Relaxed crystal structures

Cs2HgTe2 (I4/mmm), relaxed in r2SCAN:
{"group": "I4/mmm", "cell": {"a": 5.569, "c": 18.529}, "sites": [["Cs", "4e", 0, 0, 0.348], ["Hg", "2a", 0, 0, 0], ["Te", "4e", 0, 0, 0.1409]]}
